Relaxed structures from a DFT study of interstitial H near the interface of pseudomorphic Si0.75Ge0.25 on Si(001)

They can include metastable forms and reference structures, such as a clean host or a free molecule. Learned potentials proposed many of the starting structures, and made any amorphous part.

A periodic cell (Ge30HSi210, net moment 1 μB), relaxed in r2SCAN:
241
Lattice="12.174 0 0 0 12.174 0 0 0 32.9198" pbc="T T T"
Si 7.92 0.598 0.686
Si 11.568 1.854 0.693
Si 3.042 3.033 0.709
Si 6.685 4.287 0.689
Ge 10.347 5.476 0.714
Si 1.835 6.688 0.707
Si 5.475 7.926 0.705
Ge 9.125 9.135 0.714
Ge 0.632 10.31 0.691
Si 4.274 11.566 0.713
Ge 0.02 0.027 2.086
Si 3.667 1.217 2.077
Ge 7.319 2.444 2.078
Si 10.976 3.635 2.103
Si 2.416 4.855 2.056
Si 6.114 6.11 2.053
Si 9.758 7.31 2.118
Si 1.237 8.482 2.106
Si 4.865 9.74 2.085
Si 8.48 10.979 2.087
Ge 4.259 5.498 3.434
Si 7.919 6.711 3.435
Si 1.872 0.613 3.463
Si 5.481 1.797 3.453
Si 9.17 3.031 3.473
Si 0.613 4.281 3.451
Si 11.588 7.897 3.473
Si 3.049 9.138 3.461
Si 6.678 10.354 3.459
Ge 10.314 11.57 3.493
Si 6.098 0.005 4.835
Ge 8.544 4.88 4.849
Si 3.624 7.322 4.834
Si 7.305 8.518 4.788
Si 10.983 9.713 4.825
Si 2.478 10.977 4.819
Si 9.73 1.247 4.888
Ge 1.225 2.445 4.856
Ge 4.888 3.626 4.864
Si 0.016 6.08 4.851
Si 7.897 0.643 6.218
Si 10.394 5.469 6.245
Si 1.837 6.685 6.216
Ge 5.49 7.886 6.201
Ge 9.145 9.085 6.197
Ge 0.633 10.372 6.214
Si 4.272 11.617 6.198
Si 11.551 1.84 6.252
Si 3.053 3.048 6.266
Si 6.719 4.255 6.256
Si 0.022 0.047 7.615
Si 3.67 1.229 7.614
Si 7.314 2.442 7.616
Si 10.972 3.655 7.629
Si 2.46 4.875 7.6
Si 6.092 6.055 7.619
Si 9.737 7.254 7.609
Si 1.226 8.503 7.571
Ge 4.893 9.787 7.595
Ge 8.55 10.98 7.607
Si 1.846 0.634 8.982
Si 5.489 1.857 8.978
Si 9.137 3.035 8.991
Si 0.65 4.257 8.965
Si 4.277 5.446 8.984
Si 7.918 6.654 8.964
Ge 11.572 7.922 8.985
Ge 3.018 9.145 8.996
Si 6.721 10.358 8.997
Si 10.399 11.606 8.986
Si 8.489 4.85 10.345
Si 0.078 6.069 10.336
Ge 6.127 0.028 10.373
Si 9.741 1.217 10.362
Si 1.262 2.455 10.352
Si 4.875 3.647 10.381
Ge 3.678 7.27 10.404
Ge 7.324 8.501 10.368
Si 10.991 9.802 10.361
Si 2.393 10.991 10.367
Ge 11.596 1.803 11.741
Ge 10.384 5.466 11.66
Si 9.167 9.234 11.7
Si 7.959 0.629 11.783
Si 3.049 3.055 11.757
Si 6.697 4.253 11.755
Si 1.822 6.675 11.786
Si 5.513 7.88 11.797
Si 0.623 10.354 11.761
Ge 4.233 11.582 11.759
Si 10.028 7.448 12.876
Si 3.612 1.239 13.147
Si 7.312 2.446 13.129
Si 2.417 4.854 13.146
Si 1.286 8.542 13.113
Ge 10.945 3.656 13.181
Si 6.019 6.034 13.155
Ge 4.898 9.719 13.181
Si 8.542 10.975 13.155
Si 0.017 12.14 13.157
H 8.795 7.003 13.804
Si 1.829 0.574 14.519
Ge 5.469 1.824 14.531
Si 9.077 3.067 14.537
Si 0.628 4.248 14.524
Si 4.216 5.459 14.539
Ge 11.631 7.971 14.522
Si 6.74 10.36 14.548
Si 10.361 11.562 14.516
Si 3.047 9.115 14.555
Si 7.566 6.583 14.802
Ge 9.71 1.218 15.914
Ge 1.219 2.412 15.922
Si 4.858 3.668 15.929
Ge 0.004 6.061 15.929
Si 3.645 7.293 15.912
Si 10.935 9.775 15.923
Si 2.428 10.941 15.904
Si 6.079 12.146 15.927
Si 8.483 4.817 15.983
Si 7.258 8.559 15.971
Si 7.871 0.589 17.309
Si 11.547 1.826 17.318
Si 3.062 3.046 17.306
Si 6.661 4.235 17.325
Si 10.316 5.466 17.306
Si 1.846 6.7 17.311
Si 5.439 7.923 17.307
Si 9.126 9.124 17.288
Si 0.598 10.355 17.278
Si 4.243 11.551 17.279
Si 1.207 8.53 18.649
Si 3.65 1.206 18.652
Si 7.275 2.411 18.68
Si 10.938 3.649 18.667
Si 2.433 4.866 18.664
Si 6.072 6.09 18.657
Si 9.726 7.301 18.656
Si 4.833 9.742 18.672
Si 8.504 10.943 18.659
Si 12.162 12.168 18.657
Si 1.817 0.607 20.012
Si 5.458 1.806 20.037
Si 9.111 3.034 20.022
Si 0.598 4.262 20.016
Si 4.254 5.478 20.026
Si 7.898 6.695 20.018
Si 11.557 7.911 20.009
Si 3.017 9.137 20.03
Si 6.676 10.338 20.019
Si 10.334 11.557 20.014
Si 9.728 1.209 21.377
Si 1.208 2.433 21.373
Si 4.859 3.647 21.381
Si 8.509 4.867 21.375
Si 12.165 6.088 21.375
Si 3.638 7.306 21.38
Si 7.29 8.517 21.38
Si 10.944 9.734 21.375
Si 2.417 10.961 21.386
Si 6.074 12.159 21.387
Si 7.904 0.601 22.738
Si 11.556 1.823 22.734
Si 3.031 3.042 22.736
Si 6.687 4.257 22.738
Si 10.338 5.476 22.732
Si 1.815 6.695 22.739
Si 5.466 7.91 22.739
Si 9.119 9.127 22.736
Si 0.592 10.349 22.74
Si 4.248 11.558 22.744
Si 12.162 0 24.099
Si 3.643 1.216 24.097
Si 7.298 2.43 24.096
Si 10.949 3.651 24.093
Si 2.425 4.868 24.096
Si 6.078 6.084 24.097
Si 9.731 7.301 24.094
Si 1.207 8.522 24.097
Si 4.86 9.734 24.101
Si 8.515 10.953 24.1
Si 1.818 0.609 25.456
Si 5.471 1.824 25.454
Si 9.124 3.04 25.454
Si 0.6 4.261 25.455
Si 4.253 5.475 25.455
Si 7.907 6.692 25.455
Si 11.556 7.911 25.456
Si 3.034 9.129 25.457
Si 6.688 10.344 25.457
Si 10.339 11.566 25.46
Si 9.734 1.219 26.82
Si 1.212 2.437 26.816
Si 4.865 3.65 26.813
Si 8.515 4.865 26.814
Si 12.167 6.086 26.817
Si 3.646 7.302 26.812
Si 7.302 8.519 26.814
Si 10.952 9.739 26.816
Si 2.431 10.958 26.814
Si 6.081 12.172 26.815
Si 7.905 0.608 28.175
Si 11.563 1.829 28.178
Si 3.042 3.044 28.174
Si 6.689 4.256 28.174
Si 10.341 5.473 28.174
Si 1.823 6.696 28.173
Si 5.475 7.908 28.168
Si 9.127 9.131 28.175
Si 0.607 10.348 28.173
Si 4.256 11.566 28.175
Si 0.004 0.001 29.532
Si 3.651 1.22 29.537
Si 7.298 2.432 29.537
Si 10.955 3.653 29.542
Si 2.436 4.872 29.532
Si 6.079 6.084 29.531
Si 9.733 7.301 29.529
Si 1.22 8.524 29.532
Si 4.872 9.735 29.525
Si 8.52 10.959 29.535
Si 1.828 0.609 30.896
Si 5.474 1.827 30.904
Si 9.125 3.039 30.895
Si 0.616 4.264 30.894
Si 4.257 5.48 30.9
Si 7.903 6.696 30.886
Si 11.564 7.908 30.88
Si 3.054 9.126 30.89
Si 6.692 10.349 30.89
Si 10.352 11.572 30.887
Si 8.499 4.867 32.239
Si 0.022 6.098 32.247
Si 7.279 8.516 32.243
Si 10.956 9.736 32.223
Si 2.475 10.961 32.242
Si 9.746 1.218 32.26
Si 1.223 2.438 32.256
Si 4.86 3.654 32.264
Si 3.654 7.306 32.266
Si 6.09 12.171 32.259

A periodic cell (Ge30HSi210, charge -1), relaxed in r2SCAN:
241
Lattice="12.174 0 0 0 12.174 0 0 0 32.9198" pbc="T T T"
Si 7.912 0.599 0.692
Si 11.56 1.853 0.696
Si 3.035 3.032 0.715
Si 6.677 4.287 0.695
Ge 10.341 5.476 0.718
Si 1.827 6.683 0.712
Si 5.467 7.924 0.711
Ge 9.119 9.134 0.718
Ge 0.626 10.308 0.695
Si 4.267 11.563 0.718
Ge 0.008 0.025 2.091
Si 3.657 1.214 2.083
Ge 7.307 2.443 2.087
Si 10.967 3.635 2.108
Si 2.404 4.85 2.067
Si 6.102 6.108 2.062
Si 9.747 7.309 2.125
Si 1.226 8.478 2.111
Si 4.854 9.736 2.092
Si 8.469 10.978 2.091
Ge 4.246 5.495 3.446
Si 7.908 6.71 3.445
Si 1.86 0.609 3.468
Si 5.466 1.797 3.465
Si 9.161 3.034 3.479
Si 0.6 4.274 3.465
Si 11.577 7.894 3.481
Si 3.035 9.131 3.469
Si 6.668 10.35 3.465
Ge 10.302 11.567 3.5
Si 6.083 0.001 4.841
Si 3.608 7.317 4.849
Si 7.291 8.515 4.8
Si 10.965 9.708 4.834
Si 2.456 10.97 4.824
Si 9.72 1.248 4.892
Ge 1.21 2.432 4.87
Ge 4.868 3.625 4.882
Ge 8.529 4.878 4.861
Si 0 6.077 4.863
Si 7.886 0.646 6.217
Si 1.818 6.681 6.232
Ge 5.476 7.883 6.214
Ge 9.131 9.078 6.213
Ge 0.611 10.366 6.226
Si 4.251 11.61 6.196
Si 11.536 1.823 6.27
Si 3.028 3.048 6.288
Si 6.703 4.253 6.27
Si 10.378 5.465 6.26
Si 12.169 0.026 7.648
Si 3.65 1.216 7.615
Si 7.303 2.437 7.622
Si 10.959 3.645 7.637
Si 2.428 4.876 7.631
Si 6.08 6.053 7.636
Si 9.71 7.244 7.633
Si 1.196 8.498 7.588
Ge 4.874 9.789 7.599
Ge 8.538 10.987 7.607
Si 1.83 0.63 8.995
Si 5.468 1.848 8.973
Si 9.128 3.034 8.992
Si 0.61 4.264 9.006
Si 4.258 5.447 9
Si 7.895 6.649 8.997
Ge 11.549 7.908 9.015
Ge 2.995 9.145 8.996
Si 6.71 10.369 8.985
Si 10.371 11.571 9.03
Ge 6.113 0.028 10.375
Si 9.726 1.212 10.368
Si 1.245 2.451 10.367
Si 4.846 3.624 10.377
Si 8.478 4.831 10.367
Si 0.022 6.066 10.4
Ge 3.635 7.276 10.41
Ge 7.296 8.527 10.364
Si 10.943 9.756 10.422
Si 2.375 10.986 10.378
Ge 11.582 1.79 11.75
Si 6.678 4.191 11.725
Ge 10.315 5.488 11.742
Si 7.951 0.615 11.791
Si 3.03 3.065 11.769
Si 1.804 6.666 11.805
Si 5.47 7.92 11.765
Si 9.121 9.145 11.78
Si 0.606 10.335 11.773
Ge 4.218 11.589 11.766
H 7.709 6.565 12.058
Si 6.36 6.145 12.978
Si 3.61 1.25 13.149
Si 7.314 2.431 13.131
Si 9.651 7.307 13.132
Si 1.242 8.522 13.134
Ge 10.967 3.653 13.185
Si 2.485 4.881 13.173
Ge 4.865 9.723 13.187
Si 8.532 10.958 13.153
Si 0.009 12.129 13.164
Si 4.383 5.52 14.441
Si 1.828 0.573 14.519
Ge 5.47 1.835 14.538
Si 9.088 3.078 14.536
Si 0.666 4.264 14.517
Ge 11.534 7.939 14.483
Si 10.352 11.552 14.521
Si 7.934 6.712 14.614
Si 3.021 9.098 14.562
Si 6.73 10.351 14.552
Ge 9.717 1.225 15.906
Ge 1.236 2.423 15.916
Si 4.867 3.72 15.89
Si 8.52 4.878 15.944
Ge 0.024 6.081 15.917
Si 3.674 7.263 15.878
Si 7.311 8.536 15.942
Si 10.951 9.761 15.917
Si 2.43 10.939 15.902
Si 6.082 12.149 15.921
Si 7.88 0.596 17.301
Si 11.56 1.829 17.308
Si 3.092 3.059 17.284
Si 6.686 4.266 17.279
Si 10.345 5.461 17.299
Si 1.875 6.705 17.29
Si 5.468 7.918 17.268
Si 9.138 9.143 17.288
Si 0.605 10.356 17.275
Si 4.251 11.553 17.272
Si 3.662 1.217 18.636
Si 7.292 2.439 18.644
Si 2.448 4.87 18.648
Si 6.088 6.096 18.637
Si 9.744 7.305 18.64
Si 1.224 8.527 18.637
Si 4.86 9.734 18.641
Si 0 -0.001 18.651
Si 10.959 3.651 18.665
Si 8.521 10.956 18.657
Si 1.832 0.614 20.002
Si 5.478 1.821 20.012
Si 9.123 3.041 20.008
Si 0.619 4.263 20.009
Si 4.269 5.482 20.009
Si 7.914 6.7 20.001
Si 11.571 7.915 19.999
Si 3.039 9.136 20.009
Si 6.689 10.343 20.006
Si 10.349 11.568 20.013
Si 9.738 1.219 21.372
Si 1.223 2.436 21.368
Si 4.871 3.653 21.369
Si 8.519 4.872 21.364
Si 0.004 6.09 21.365
Si 3.651 7.307 21.367
Si 7.302 8.521 21.368
Si 10.957 9.737 21.366
Si 2.434 10.962 21.368
Si 6.087 12.17 21.369
Si 7.913 0.605 22.73
Si 11.567 1.829 22.727
Si 3.045 3.046 22.73
Si 6.697 4.26 22.729
Si 10.349 5.479 22.723
Si 1.827 6.699 22.729
Si 5.477 7.913 22.729
Si 9.13 9.13 22.728
Si 0.607 10.35 22.727
Si 4.26 11.566 22.73
Si 12.172 0.002 24.089
Si 3.652 1.219 24.09
Si 7.305 2.433 24.089
Si 10.957 3.655 24.088
Si 2.433 4.871 24.09
Si 6.086 6.086 24.089
Si 9.739 7.303 24.087
Si 1.216 8.524 24.09
Si 4.869 9.739 24.089
Si 8.522 10.955 24.092
Si 1.824 0.612 25.449
Si 5.478 1.825 25.45
Si 9.131 3.042 25.449
Si 4.26 5.478 25.449
Si 7.914 6.694 25.449
Si 11.563 7.914 25.45
Si 3.042 9.133 25.449
Si 0.608 4.264 25.451
Si 6.694 10.347 25.451
Si 10.347 11.567 25.453
Si 6.084 -0.001 26.811
Si 9.738 1.219 26.815
Si 1.216 2.438 26.812
Si 4.868 3.651 26.809
Si 8.518 4.866 26.811
Si 12.171 6.088 26.813
Si 3.65 7.305 26.808
Si 7.305 8.52 26.809
Si 10.956 9.74 26.812
Si 2.434 10.96 26.809
Si 7.908 0.608 28.172
Si 11.565 1.829 28.175
Si 3.044 3.045 28.172
Si 6.691 4.257 28.172
Si 10.343 5.474 28.171
Si 1.826 6.698 28.17
Si 5.478 7.91 28.166
Si 9.129 9.132 28.172
Si 0.61 10.349 28.17
Si 4.258 11.567 28.174
Si 0.003 0.001 29.531
Si 3.65 1.221 29.536
Si 7.296 2.431 29.536
Si 10.954 3.653 29.541
Si 2.434 4.873 29.531
Si 6.077 6.084 29.53
Si 9.732 7.301 29.529
Si 1.22 8.525 29.532
Si 4.871 9.735 29.525
Si 8.519 10.959 29.535
Si 1.826 0.609 30.897
Si 5.472 1.827 30.905
Si 9.122 3.039 30.896
Si 0.613 4.264 30.894
Si 4.254 5.479 30.901
Si 7.901 6.696 30.887
Si 11.562 7.908 30.881
Si 3.052 9.125 30.892
Si 6.69 10.349 30.892
Si 10.35 11.572 30.889
Si 8.493 4.866 32.243
Si 0.016 6.097 32.248
Si 7.273 8.514 32.246
Si 10.951 9.734 32.225
Si 2.47 10.959 32.244
Si 9.739 1.218 32.263
Si 1.217 2.437 32.258
Si 4.854 3.653 32.268
Si 3.647 7.303 32.27
Si 6.084 12.17 32.262

A periodic cell (Ge30HSi210, charge -1), relaxed in r2SCAN:
241
Lattice="12.174 0 0 0 12.174 0 0 0 32.9198" pbc="T T T"
Si 7.916 0.599 0.691
Si 11.566 1.855 0.695
Si 3.039 3.032 0.712
Si 6.682 4.286 0.694
Ge 10.345 5.475 0.719
Si 1.831 6.684 0.711
Si 5.471 7.924 0.709
Ge 9.122 9.135 0.717
Ge 0.629 10.31 0.695
Si 4.271 11.564 0.717
Ge 0.017 0.029 2.091
Si 3.664 1.216 2.081
Ge 7.313 2.443 2.087
Si 10.972 3.633 2.11
Si 2.41 4.85 2.065
Si 6.108 6.108 2.06
Si 9.752 7.31 2.123
Si 1.232 8.48 2.11
Si 4.859 9.737 2.09
Si 8.475 10.979 2.091
Ge 4.252 5.494 3.443
Si 7.914 6.709 3.443
Si 1.87 0.611 3.469
Si 5.473 1.797 3.465
Si 9.166 3.031 3.482
Si 0.608 4.275 3.465
Si 11.583 7.896 3.479
Si 3.04 9.136 3.469
Si 6.673 10.351 3.464
Ge 10.31 11.572 3.498
Si 6.09 0 4.841
Si 3.613 7.319 4.841
Si 7.298 8.516 4.797
Si 10.978 9.715 4.828
Si 2.471 10.976 4.828
Si 9.723 1.245 4.899
Ge 1.222 2.435 4.872
Ge 4.876 3.625 4.881
Ge 8.537 4.878 4.861
Si 0.009 6.079 4.86
Si 7.887 0.64 6.227
Si 1.828 6.679 6.229
Ge 5.479 7.88 6.207
Ge 9.142 9.086 6.202
Ge 0.624 10.372 6.224
Si 4.264 11.619 6.207
Si 11.546 1.826 6.268
Si 3.04 3.049 6.292
Si 6.712 4.252 6.27
Si 10.389 5.465 6.257
Si 0.005 0.031 7.648
Si 3.674 1.23 7.633
Si 7.298 2.433 7.625
Si 10.973 3.647 7.638
Si 2.45 4.88 7.633
Si 6.074 6.051 7.63
Si 9.728 7.257 7.616
Si 1.212 8.502 7.58
Ge 4.883 9.782 7.598
Ge 8.539 10.976 7.619
Si 1.842 0.636 8.992
Si 5.473 1.892 9.009
Si 9.133 3.025 8.979
Si 0.631 4.266 9.001
Si 4.282 5.412 9.016
Si 7.907 6.653 8.958
Ge 11.564 7.915 9
Ge 3.007 9.142 8.999
Si 6.708 10.349 9.003
Si 10.377 11.578 9.027
Si 8.527 4.853 10.31
Ge 6.11 0.029 10.362
Si 9.729 1.215 10.373
Si 1.276 2.459 10.368
Si 0.051 6.081 10.38
Ge 3.669 7.265 10.395
Ge 7.316 8.497 10.381
Si 10.954 9.759 10.408
Si 2.38 10.987 10.373
Si 4.992 3.689 10.462
Ge 11.6 1.797 11.739
Si 3.089 3.076 11.738
Ge 10.341 5.507 11.712
Si 7.941 0.599 11.782
Si 1.826 6.678 11.786
Si 5.482 7.89 11.793
Si 9.144 9.148 11.78
Si 0.608 10.341 11.768
Ge 4.219 11.593 11.763
Si 6.94 4.342 11.957
H 8.224 4.773 12.947
Si 3.593 1.254 13.14
Si 2.437 4.857 13.14
Si 9.689 7.316 13.129
Si 1.235 8.52 13.122
Si 7.301 2.377 13.156
Ge 10.944 3.654 13.161
Si 6.036 6.112 13.194
Ge 4.873 9.727 13.18
Si 8.529 10.955 13.152
Si 0.001 12.131 13.159
Si 1.817 0.574 14.512
Ge 5.449 1.803 14.535
Si 9.07 3.077 14.511
Si 0.634 4.249 14.508
Si 4.224 5.487 14.537
Si 7.888 6.697 14.515
Ge 11.541 7.942 14.499
Si 3.015 9.107 14.549
Si 10.346 11.558 14.519
Si 6.727 10.355 14.553
Ge 9.719 1.238 15.901
Ge 1.222 2.418 15.914
Si 4.865 3.68 15.912
Si 8.496 4.885 15.892
Ge 0.008 6.067 15.917
Si 3.639 7.299 15.918
Si 7.318 8.52 15.903
Si 10.938 9.769 15.917
Si 2.426 10.944 15.897
Si 6.077 12.142 15.933
Si 7.883 0.597 17.296
Si 11.553 1.822 17.312
Si 3.071 3.052 17.292
Si 6.691 4.273 17.273
Si 10.31 5.462 17.281
Si 1.843 6.703 17.307
Si 5.48 7.919 17.261
Si 9.123 9.137 17.279
Si 0.599 10.357 17.271
Si 4.245 11.546 17.276
Si 3.655 1.211 18.639
Si 7.291 2.439 18.637
Si 6.079 6.095 18.634
Si 9.732 7.304 18.634
Si 1.209 8.532 18.644
Si 4.858 9.728 18.641
Si 10.941 3.653 18.651
Si 2.436 4.867 18.654
Si 8.511 10.953 18.65
Si 12.171 12.171 18.652
Si 1.826 0.609 20.004
Si 5.475 1.824 20.005
Si 9.116 3.04 20.006
Si 0.6 4.263 20.004
Si 4.261 5.481 20.008
Si 7.905 6.7 19.998
Si 11.556 7.913 20
Si 3.035 9.131 20.008
Si 6.684 10.342 20.005
Si 10.34 11.562 20.008
Si 9.732 1.216 21.367
Si 1.212 2.435 21.363
Si 4.866 3.651 21.366
Si 8.513 4.871 21.361
Si 12.169 6.09 21.364
Si 3.645 7.304 21.368
Si 7.296 8.519 21.367
Si 10.948 9.736 21.366
Si 2.433 10.958 21.368
Si 6.083 12.171 21.365
Si 7.908 0.604 22.728
Si 11.56 1.826 22.725
Si 3.037 3.046 22.724
Si 6.691 4.26 22.727
Si 10.341 5.478 22.722
Si 1.819 6.696 22.728
Si 5.471 7.912 22.728
Si 9.123 9.128 22.728
Si 0.603 10.348 22.725
Si 4.258 11.566 22.728
Si 12.168 0 24.087
Si 3.647 1.22 24.086
Si 7.301 2.432 24.087
Si 10.952 3.653 24.086
Si 2.429 4.87 24.088
Si 6.082 6.085 24.088
Si 9.734 7.302 24.087
Si 1.212 8.523 24.088
Si 4.866 9.739 24.088
Si 8.518 10.955 24.091
Si 1.821 0.611 25.447
Si 5.474 1.825 25.447
Si 9.127 3.041 25.448
Si 0.603 4.262 25.448
Si 4.256 5.477 25.448
Si 7.91 6.692 25.448
Si 11.56 7.913 25.448
Si 3.039 9.132 25.447
Si 6.691 10.346 25.45
Si 10.344 11.566 25.451
Si 6.082 -0.001 26.809
Si 9.737 1.218 26.813
Si 1.214 2.437 26.81
Si 4.866 3.651 26.808
Si 8.517 4.865 26.81
Si 12.17 6.087 26.811
Si 3.649 7.305 26.806
Si 7.304 8.519 26.809
Si 10.954 9.739 26.811
Si 2.432 10.959 26.808
Si 7.907 0.608 28.17
Si 11.564 1.829 28.174
Si 3.043 3.045 28.17
Si 6.69 4.257 28.171
Si 10.343 5.474 28.17
Si 1.825 6.698 28.169
Si 5.476 7.909 28.165
Si 9.128 9.131 28.172
Si 0.609 10.348 28.169
Si 4.256 11.566 28.172
Si 0.004 0.001 29.53
Si 3.651 1.221 29.535
Si 7.298 2.431 29.535
Si 10.955 3.653 29.539
Si 2.436 4.873 29.529
Si 6.079 6.084 29.529
Si 9.733 7.301 29.528
Si 1.22 8.524 29.531
Si 4.871 9.735 29.524
Si 8.52 10.959 29.533
Si 1.827 0.609 30.896
Si 5.474 1.827 30.904
Si 9.124 3.039 30.895
Si 0.615 4.265 30.893
Si 4.256 5.479 30.899
Si 7.902 6.696 30.886
Si 11.563 7.908 30.881
Si 3.053 9.125 30.891
Si 6.691 10.349 30.89
Si 10.351 11.573 30.888
Si 8.497 4.867 32.242
Si 0.019 6.097 32.249
Si 7.276 8.515 32.245
Si 10.954 9.736 32.224
Si 2.473 10.96 32.243
Si 9.744 1.218 32.262
Si 1.221 2.438 32.256
Si 4.858 3.654 32.266
Si 3.651 7.304 32.268
Si 6.088 12.171 32.261
